Relaxed structures from a DFT study of Si on Ge's site in Ge (Fd-3m)

They can include metastable forms and reference structures, such as a clean host or a free molecule. Learned potentials proposed many of the starting structures, and made any amorphous part.

A periodic cell (Ge255Si), relaxed in HSE06:
256
Lattice="-11.372 11.372 11.372 11.372 -11.372 11.372 11.372 11.372 -11.372" pbc="T T T"
Ge 8.529 8.53 -8.53
Ge 7.108 7.109 -7.108
Ge 12.793 7.108 -7.108
Ge 9.95 9.957 -7.114
Ge 7.113 12.795 -7.113
Ge 8.529 5.687 -5.686
Ge 14.215 5.686 -5.685
Ge 5.686 8.529 -5.686
Ge 11.372 8.533 -5.69
Ge 8.529 11.373 -5.687
Ge 5.689 14.215 -5.689
Ge 7.107 4.265 -4.264
Ge 12.793 4.265 -4.264
Ge 4.264 7.108 -4.264
Ge 9.95 7.11 -4.267
Ge 7.108 9.951 -4.265
Ge 4.266 12.793 -4.266
Ge 2.835 2.843 -2.835
Ge 8.528 2.843 -2.843
Ge 14.215 2.843 -2.842
Ge 5.686 5.686 -2.843
Ge 11.371 5.688 -2.844
Ge 2.843 8.528 -2.842
Ge 8.528 8.53 -2.843
Ge 5.686 11.372 -2.843
Ge 2.844 14.214 -2.844
Ge 1.396 1.446 -1.397
Ge 7.107 1.422 -1.421
Ge 12.793 1.421 -1.422
Ge 18.48 1.421 -1.421
Ge 4.264 4.265 -1.422
Ge 9.95 4.265 -1.422
Ge 15.637 4.264 -1.421
Ge 1.421 7.106 -1.421
Ge 7.107 7.107 -1.422
Ge 12.793 7.108 -1.422
Ge 4.264 9.95 -1.421
Ge 9.95 9.951 -1.421
Ge 1.421 12.793 -1.422
Ge 7.107 12.793 -1.421
Ge 4.264 15.636 -1.421
Ge 1.421 18.48 -1.421
Ge 2.834 0.008 0.001
Ge 8.528 0 0
Ge 14.215 0 0.001
Ge 19.909 0.008 0
Si -0.001 2.843 0
Ge 5.685 2.843 0
Ge 11.371 2.843 0
Ge 17.059 2.843 0.001
Ge 2.835 5.677 0
Ge 8.528 5.686 0
Ge 14.214 5.686 0
Ge 0 8.528 0
Ge 5.682 8.525 0
Ge 11.371 8.529 0
Ge 2.842 11.372 0.001
Ge 8.527 11.37 0
Ge -0.001 14.215 0
Ge 5.685 14.215 0
Ge 2.842 17.058 0
Ge 0 19.902 0
Ge 1.422 -1.421 1.422
Ge 7.107 -1.422 1.422
Ge 12.793 -1.422 1.422
Ge 18.485 -1.415 1.421
Ge -1.397 1.446 1.397
Ge 4.264 1.421 1.422
Ge 9.95 1.421 1.422
Ge 15.636 1.422 1.422
Ge 1.397 4.239 1.397
Ge 7.107 4.264 1.421
Ge 12.793 4.265 1.422
Ge -1.422 7.106 1.422
Ge 4.258 7.101 1.421
Ge 9.95 7.107 1.422
Ge 1.421 9.95 1.422
Ge 7.104 9.948 1.422
Ge -1.423 12.793 1.423
Ge 4.264 12.793 1.422
Ge 1.422 15.636 1.422
Ge -1.421 18.48 1.421
Ge 2.843 -2.843 2.843
Ge 8.528 -2.844 2.844
Ge 14.215 -2.843 2.844
Ge 0.001 0.008 2.834
Ge 5.686 0 2.843
Ge 11.371 -0.002 2.845
Ge 17.059 0.001 2.843
Ge -2.835 2.843 2.835
Ge 2.835 2.842 2.834
Ge 8.528 2.843 2.843
Ge 14.214 2.843 2.844
Ge 0 5.677 2.835
Ge 5.684 5.685 2.842
Ge 11.372 5.687 2.845
Ge -2.843 8.529 2.843
Ge 2.842 8.528 2.843
Ge 8.528 8.528 2.843
Ge 0 11.372 2.843
Ge 5.685 11.371 2.843
Ge -2.845 14.215 2.845
Ge 2.844 14.215 2.845
Ge 0 17.058 2.843
Ge 7.108 -4.266 4.266
Ge 12.793 -4.265 4.265
Ge 4.264 -1.422 4.265
Ge 9.95 -1.424 4.268
Ge 15.637 -1.421 4.264
Ge 1.421 1.421 4.264
Ge 7.107 1.421 4.265
Ge 12.793 1.421 4.265
Ge -1.422 4.265 4.264
Ge 4.257 4.264 4.258
Ge 9.95 4.264 4.265
Ge 15.636 4.265 4.265
Ge -4.265 7.108 4.265
Ge 1.42 7.102 4.259
Ge 7.106 7.107 4.264
Ge 12.793 7.11 4.267
Ge 4.263 9.95 4.265
Ge -1.422 9.95 4.265
Ge 9.95 9.95 4.265
Ge -4.268 12.793 4.267
Ge 1.421 12.793 4.265
Ge 7.107 12.793 4.265
Ge -1.422 15.637 4.265
Ge 4.267 15.636 4.268
Ge 8.529 -5.687 5.688
Ge 14.214 -5.686 5.687
Ge 5.686 -2.843 5.687
Ge 11.371 -2.848 5.691
Ge 2.843 0 5.686
Ge 8.528 -0.001 5.687
Ge 14.215 -0.001 5.686
Ge -0.001 2.843 5.685
Ge 5.681 2.843 5.682
Ge 11.371 2.843 5.686
Ge -2.843 5.686 5.686
Ge 2.841 5.685 5.685
Ge 8.528 5.686 5.686
Ge 14.215 5.686 5.687
Ge -5.687 8.529 5.686
Ge 0 8.525 5.683
Ge 5.685 8.528 5.686
Ge 11.371 8.532 5.69
Ge -2.844 11.372 5.687
Ge 2.843 11.372 5.686
Ge 8.528 11.372 5.687
Ge -5.69 14.215 5.69
Ge -0.001 14.215 5.686
Ge 5.69 14.215 5.69
Ge 7.113 -7.109 7.114
Ge 12.794 -7.108 7.109
Ge 4.265 -4.265 7.108
Ge 9.951 -4.271 7.114
Ge 1.421 -1.421 7.107
Ge 7.108 -1.423 7.109
Ge 12.793 -1.422 7.108
Ge -1.422 1.422 7.107
Ge 4.264 1.421 7.107
Ge 9.95 1.421 7.108
Ge -4.265 4.265 7.107
Ge 1.421 4.264 7.107
Ge 7.104 4.264 7.105
Ge 12.793 4.264 7.108
Ge -7.108 7.108 7.108
Ge -1.422 7.107 7.108
Ge 4.263 7.107 7.107
Ge 9.95 7.107 7.108
Ge 1.421 9.948 7.106
Ge 7.107 9.95 7.108
Ge -4.266 9.951 7.108
Ge -7.114 12.794 7.113
Ge -1.422 12.793 7.108
Ge 4.265 12.793 7.108
Ge 8.537 -8.53 8.538
Ge 5.687 -5.687 8.53
Ge 11.373 -5.695 8.538
Ge 2.843 -2.843 8.529
Ge 8.529 -2.845 8.531
Ge -0.001 0 8.529
Ge 5.686 0 8.529
Ge 11.371 0 8.53
Ge -2.844 2.843 8.529
Ge 2.842 2.843 8.529
Ge 8.527 2.843 8.528
Ge -5.687 5.686 8.529
Ge -0.001 5.686 8.529
Ge 5.685 5.686 8.529
Ge 11.371 5.686 8.529
Ge -8.53 8.53 8.53
Ge -2.844 8.529 8.529
Ge 2.843 8.529 8.529
Ge 8.529 8.529 8.529
Ge -5.688 11.373 8.53
Ge 0 11.371 8.528
Ge 5.686 11.372 8.529
Ge 9.975 -7.132 9.975
Ge 7.113 -4.271 9.952
Ge 4.266 -1.424 9.951
Ge 9.95 -1.422 9.952
Ge 1.421 1.421 9.951
Ge 7.107 1.421 9.951
Ge -1.423 4.265 9.951
Ge 4.264 4.265 9.951
Ge 9.949 4.264 9.95
Ge -4.268 7.11 9.951
Ge 1.421 7.107 9.951
Ge 7.107 7.108 9.95
Ge -7.114 9.957 9.951
Ge -1.422 9.95 9.951
Ge 4.264 9.951 9.951
Ge 9.95 9.951 9.95
Ge 8.537 -5.694 11.373
Ge 5.689 -2.847 11.372
Ge 2.844 -0.001 11.372
Ge 8.528 0 11.372
Ge -0.001 2.843 11.372
Ge 5.685 2.843 11.372
Ge -2.845 5.687 11.372
Ge 2.844 5.687 11.373
Ge 8.529 5.686 11.372
Ge -5.691 8.533 11.372
Ge -0.001 8.529 11.372
Ge 5.69 8.533 11.372
Ge 7.108 -7.108 12.794
Ge 4.265 -4.265 12.794
Ge 1.421 -1.422 12.794
Ge 7.107 -1.422 12.794
Ge -1.423 1.421 12.794
Ge 4.264 1.421 12.794
Ge -4.265 4.264 12.794
Ge 1.421 4.265 12.794
Ge 7.107 4.265 12.794
Ge -7.108 7.107 12.794
Ge -1.422 7.107 12.794
Ge 4.266 7.11 12.794
Ge 5.686 -5.686 14.215
Ge 2.843 -2.843 14.215
Ge -0.001 0 14.215
Ge 5.685 0 14.215
Ge -2.843 2.843 14.216
Ge 2.842 2.843 14.215
Ge -5.686 5.686 14.216
Ge -0.001 5.686 14.216
Ge 5.686 5.686 14.215
Ge 4.264 -1.421 15.638
Ge 1.421 1.421 15.637
Ge -1.421 4.264 15.637
Ge 4.264 4.265 15.637
Ge 2.842 0 17.059
Ge 0 2.843 17.059
Ge 1.42 -1.416 18.485
Ge -1.422 1.421 18.481
Ge 0 0.008 19.909

A periodic cell (Ge255Si), relaxed in r2SCAN:
256
Lattice="-11.352 11.352 11.352 11.352 -11.352 11.352 11.352 11.352 -11.352" pbc="T T T"
Ge 8.514 8.515 -8.515
Ge 7.095 7.096 -7.095
Ge 12.771 7.095 -7.095
Ge 9.933 9.939 -7.101
Ge 7.1 12.772 -7.101
Ge 8.513 5.676 -5.676
Ge 14.19 5.676 -5.675
Ge 5.676 8.514 -5.676
Ge 11.352 8.518 -5.68
Ge 8.514 11.353 -5.677
Ge 5.679 14.19 -5.68
Ge 7.094 4.257 -4.257
Ge 12.771 4.257 -4.257
Ge 4.257 7.095 -4.257
Ge 9.933 7.097 -4.259
Ge 7.095 9.933 -4.258
Ge 4.259 12.771 -4.259
Ge 2.83 2.838 -2.83
Ge 8.513 2.838 -2.838
Ge 14.19 2.838 -2.838
Ge 5.675 5.676 -2.838
Ge 11.351 5.677 -2.839
Ge 2.837 8.514 -2.838
Ge 8.513 8.514 -2.838
Ge 5.676 11.352 -2.838
Ge 2.839 14.19 -2.839
Ge 1.394 1.443 -1.395
Ge 7.094 1.419 -1.418
Ge 12.77 1.418 -1.419
Ge 18.447 1.419 -1.419
Ge 4.256 4.257 -1.419
Ge 9.933 4.258 -1.419
Ge 15.609 4.257 -1.418
Ge 1.419 7.094 -1.419
Ge 7.094 7.095 -1.419
Ge 12.771 7.095 -1.419
Ge 4.256 9.933 -1.419
Ge 9.932 9.933 -1.419
Ge 1.419 12.771 -1.419
Ge 7.094 12.771 -1.419
Ge 4.257 15.609 -1.419
Ge 1.418 18.447 -1.418
Ge 2.83 0.008 0.001
Ge 8.513 0 0
Ge 14.19 0 0
Ge 19.873 0.008 0
Si -0.001 2.838 0
Ge 5.674 2.838 0
Ge 11.351 2.838 0
Ge 17.028 2.838 0
Ge 2.83 5.668 0
Ge 8.513 5.676 0
Ge 14.19 5.676 0
Ge -0.001 8.513 0
Ge 5.672 8.51 0
Ge 11.351 8.514 0
Ge 2.837 11.352 0
Ge 8.512 11.351 0
Ge -0.001 14.19 0
Ge 5.675 14.19 0
Ge 2.837 17.028 0
Ge -0.001 19.867 0
Ge 1.419 -1.418 1.419
Ge 7.094 -1.419 1.419
Ge 12.771 -1.419 1.419
Ge 18.452 -1.413 1.419
Ge -1.395 1.443 1.395
Ge 4.256 1.419 1.419
Ge 9.933 1.418 1.42
Ge 15.609 1.419 1.419
Ge 1.394 4.233 1.395
Ge 7.094 4.257 1.419
Ge 12.77 4.258 1.42
Ge -1.42 7.094 1.419
Ge 4.251 7.089 1.419
Ge 9.932 7.095 1.419
Ge 1.418 9.933 1.419
Ge 7.092 9.93 1.419
Ge -1.42 12.771 1.42
Ge 4.257 12.771 1.419
Ge 1.419 15.609 1.42
Ge -1.419 18.447 1.419
Ge 2.838 -2.838 2.838
Ge 8.513 -2.838 2.839
Ge 14.19 -2.838 2.838
Ge 0 0.008 2.83
Ge 5.675 0 2.838
Ge 11.351 -0.001 2.84
Ge 17.029 0.001 2.837
Ge -2.831 2.838 2.83
Ge 2.83 2.838 2.83
Ge 8.513 2.838 2.838
Ge 14.19 2.838 2.838
Ge -0.001 5.668 2.83
Ge 5.674 5.675 2.837
Ge 11.352 5.677 2.84
Ge -2.838 8.514 2.838
Ge 2.837 8.513 2.837
Ge 8.513 8.514 2.838
Ge -0.001 11.352 2.838
Ge 5.675 11.351 2.838
Ge -2.84 14.19 2.84
Ge 2.839 14.19 2.84
Ge 0 17.028 2.838
Ge 7.095 -4.258 4.258
Ge 12.771 -4.257 4.257
Ge 4.257 -1.419 4.257
Ge 9.933 -1.421 4.26
Ge 15.609 -1.418 4.257
Ge 1.419 1.419 4.256
Ge 7.094 1.419 4.257
Ge 12.771 1.419 4.257
Ge -1.42 4.257 4.256
Ge 4.251 4.256 4.251
Ge 9.932 4.257 4.257
Ge 15.609 4.257 4.257
Ge -4.258 7.095 4.257
Ge 1.418 7.089 4.251
Ge 7.093 7.094 4.257
Ge 12.77 7.097 4.26
Ge -1.42 9.933 4.257
Ge 4.256 9.932 4.257
Ge 9.932 9.933 4.257
Ge -4.26 12.771 4.26
Ge 1.419 12.771 4.257
Ge 7.095 12.771 4.257
Ge -1.42 15.609 4.257
Ge 4.259 15.609 4.26
Ge 8.514 -5.677 5.677
Ge 14.189 -5.676 5.676
Ge 5.676 -2.838 5.676
Ge 11.352 -2.842 5.68
Ge 2.837 0 5.676
Ge 8.513 0 5.677
Ge 14.19 0 5.676
Ge -0.001 2.838 5.675
Ge 5.672 2.838 5.672
Ge 11.351 2.838 5.676
Ge -2.839 5.676 5.676
Ge 2.837 5.675 5.675
Ge 8.513 5.676 5.676
Ge 14.19 5.676 5.677
Ge -5.677 8.514 5.676
Ge -0.001 8.51 5.672
Ge 5.675 8.514 5.676
Ge 11.351 8.518 5.68
Ge -2.839 11.352 5.677
Ge 2.838 11.352 5.676
Ge 8.513 11.352 5.676
Ge -5.68 14.19 5.68
Ge -0.001 14.19 5.676
Ge 5.679 14.19 5.68
Ge 7.1 -7.096 7.101
Ge 12.771 -7.095 7.096
Ge 4.257 -4.258 7.096
Ge 9.933 -4.263 7.101
Ge 1.419 -1.419 7.095
Ge 7.095 -1.42 7.096
Ge 12.771 -1.419 7.095
Ge -1.419 1.419 7.095
Ge 4.256 1.419 7.095
Ge 9.932 1.419 7.095
Ge -4.257 4.257 7.095
Ge 1.418 4.257 7.095
Ge 7.092 4.257 7.093
Ge 12.771 4.257 7.095
Ge -7.096 7.096 7.096
Ge -1.42 7.095 7.095
Ge 4.256 7.094 7.094
Ge 9.932 7.095 7.095
Ge -4.258 9.933 7.096
Ge 1.418 9.931 7.093
Ge 7.094 9.933 7.095
Ge -7.101 12.772 7.101
Ge -1.42 12.771 7.095
Ge 4.257 12.771 7.095
Ge 8.521 -8.514 8.522
Ge 5.677 -5.677 8.515
Ge 11.352 -5.684 8.522
Ge 2.838 -2.838 8.514
Ge 8.514 -2.839 8.515
Ge 0 0 8.514
Ge 5.676 0 8.514
Ge 11.352 0 8.514
Ge -2.838 2.838 8.514
Ge 2.837 2.838 8.514
Ge 8.512 2.838 8.513
Ge -5.677 5.676 8.514
Ge -0.001 5.676 8.514
Ge 5.675 5.676 8.514
Ge 11.351 5.676 8.514
Ge -8.515 8.515 8.515
Ge -2.839 8.514 8.514
Ge 2.838 8.514 8.514
Ge 8.513 8.514 8.514
Ge -5.678 11.353 8.515
Ge 0 11.351 8.513
Ge 5.676 11.352 8.514
Ge 7.1 -4.263 9.934
Ge 4.259 -1.421 9.933
Ge 9.933 -1.419 9.934
Ge 1.419 1.418 9.933
Ge 7.094 1.419 9.933
Ge -1.42 4.258 9.933
Ge 4.257 4.257 9.933
Ge 9.932 4.257 9.933
Ge -4.26 7.097 9.933
Ge 1.419 7.095 9.933
Ge 7.095 7.095 9.933
Ge -7.101 9.939 9.934
Ge -1.42 9.933 9.933
Ge 4.257 9.933 9.933
Ge 9.932 9.934 9.933
Ge 9.956 -7.119 9.957
Ge 8.521 -5.684 11.353
Ge 5.679 -2.842 11.352
Ge 2.839 -0.001 11.352
Ge 8.514 0 11.352
Ge -0.001 2.838 11.352
Ge 5.675 2.838 11.352
Ge -2.84 5.677 11.352
Ge 2.839 5.677 11.352
Ge 8.514 5.676 11.352
Ge -5.68 8.518 11.352
Ge -0.001 8.514 11.352
Ge 5.679 8.518 11.352
Ge 7.095 -7.095 12.771
Ge 4.257 -4.257 12.771
Ge 1.419 -1.419 12.771
Ge 7.095 -1.419 12.771
Ge -1.42 1.418 12.771
Ge 4.257 1.419 12.771
Ge -4.258 4.257 12.771
Ge 1.419 4.258 12.771
Ge 7.094 4.257 12.771
Ge -7.096 7.095 12.771
Ge -1.42 7.095 12.771
Ge 4.259 7.097 12.771
Ge 5.676 -5.676 14.19
Ge 2.838 -2.838 14.191
Ge -0.001 0 14.19
Ge 5.675 0 14.191
Ge -2.838 2.838 14.19
Ge 2.837 2.838 14.19
Ge -5.676 5.676 14.191
Ge 0 5.676 14.19
Ge 5.676 5.676 14.19
Ge 4.256 -1.418 15.61
Ge 1.418 1.419 15.609
Ge -1.419 4.257 15.61
Ge 4.256 4.257 15.609
Ge 2.837 0.001 17.029
Ge -0.001 2.838 17.029
Ge -1.42 1.419 18.448
Ge 1.418 -1.413 18.453
Ge -0.001 0.008 19.874
